Relaxed structures: Cs2AgCoCl6

In Cs2AgCoCl6, a fraction x of the Cl atoms was replaced by I. Every composition used one cell of 10 atoms with 6 of these sites, and the atoms and the lattice relaxed.

Cs2AgCoCl6 (P-3m1), relaxed in HSE06 (VASP):
{"group": "P-3m1", "cell": {"a": 7.272, "c": 6.699}, "sites": [["Ag", "1a", 0, 0, 0], ["Cl", "6i", 0.1471, 0.2942, 0.6964], ["Co", "1b", 0, 0, 0.5], ["Cs", "2d", "1/3", "2/3", 0.2914]]}

Cs2AgCoI2Cl4 (C2/m), relaxed in PBEsol (VASP):
{"group": "C2/m", "cell": {"a": 12.112, "b": 7.625, "c": 6.862, "beta": 97.12}, "sites": [["Ag", "2a", 0, 0, 0], ["Cl", "8j", 0.0767, 0.2083, 0.3282], ["Co", "2c", 0, 0, 0.5], ["Cs", "4i", 0.1653, 0.5, 0.7015], ["I", "4i", 0.1748, 0, 0.7668]]}

Cs2AgCoI2Cl4 (C2/m), relaxed in r2SCAN (VASP):
{"group": "C2/m", "cell": {"a": 12.466, "b": 7.762, "c": 6.931, "beta": 97.14}, "sites": [["Ag", "2a", 0, 0, 0], ["Cl", "8j", 0.0745, 0.2075, 0.3265], ["Co", "2c", 0, 0, 0.5], ["Cs", "4i", 0.1656, 0.5, 0.7008], ["I", "4i", 0.1756, 0, 0.7665]]}

Cs2AgCoI4Cl2 (C2/m), relaxed in PBEsol (VASP):
{"group": "C2/m", "cell": {"a": 13.414, "b": 7.582, "c": 6.872, "beta": 99.96}, "sites": [["Ag", "2a", 0, 0, 0], ["Cl", "4i", 0.1331, 0, 0.3417], ["Co", "2c", 0, 0, 0.5], ["Cs", "4i", 0.1585, 0.5, 0.2843], ["I", "8j", 0.0896, 0.2421, 0.7413]]}

Cs2AgCoI4Cl2 (C2/m), relaxed in r2SCAN (VASP):
{"group": "C2/m", "cell": {"a": 13.659, "b": 7.826, "c": 6.971, "beta": 100.57}, "sites": [["Ag", "2a", 0, 0, 0], ["Cl", "4i", 0.1317, 0, 0.3424], ["Co", "2c", 0, 0, 0.5], ["Cs", "4i", 0.157, 0.5, 0.2839], ["I", "8j", 0.0912, 0.2399, 0.7431]]}

Cs2AgCoI5Cl (Cm), relaxed in PBEsol (VASP):
{"group": "Cm", "cell": {"a": 13.531, "b": 7.708, "c": 6.977, "beta": 96.88}, "sites": [["Ag", "2a", 0.4877, 0.5, 0.994], ["Cl", "2a", 0.3648, 0.5, 0.667], ["Co", "2a", 0.4984, 0.5, 0.4976], ["Cs", "2a", 0.1625, 0.5, 0.2945], ["Cs", "2a", 0.3435, 0, 0.7443], ["I", "2a", 0.1509, 0, 0.3076], ["I", "4b", 0.0837, 0.2381, 0.7279], ["I", "4b", 0.4123, 0.2595, 0.2696]]}

Cs2AgCoI5Cl (Cm), relaxed in r2SCAN (VASP):
{"group": "Cm", "cell": {"a": 13.864, "b": 7.939, "c": 7.085, "beta": 97.39}, "sites": [["Ag", "2a", 0.4876, 0.5, 0.9932], ["Cl", "2a", 0.3663, 0.5, 0.6648], ["Co", "2a", 0.4984, 0.5, 0.4984], ["Cs", "2a", 0.1617, 0.5, 0.2925], ["Cs", "2a", 0.3446, 0, 0.746], ["I", "2a", 0.1496, 0, 0.309], ["I", "4b", 0.0841, 0.2371, 0.73], ["I", "4b", 0.4118, 0.2616, 0.268]]}

Cs2AgCoI6 (P-3m1), relaxed in PBEsol (VASP):
{"group": "P-3m1", "cell": {"a": 7.836, "c": 7.095}, "sites": [["Ag", "1a", 0, 0, 0], ["Co", "1b", 0, 0, 0.5], ["Cs", "2d", "1/3", "2/3", 0.2726], ["I", "6i", 0.1577, 0.3154, 0.7122]]}

Cs2AgCoI6 (P-3m1), relaxed in r2SCAN (VASP):
{"group": "P-3m1", "cell": {"a": 8.058, "c": 7.185}, "sites": [["Ag", "1a", 0, 0, 0], ["Co", "1b", 0, 0, 0.5], ["Cs", "2d", "1/3", "2/3", 0.2669], ["I", "6i", 0.1569, 0.3138, 0.713]]}
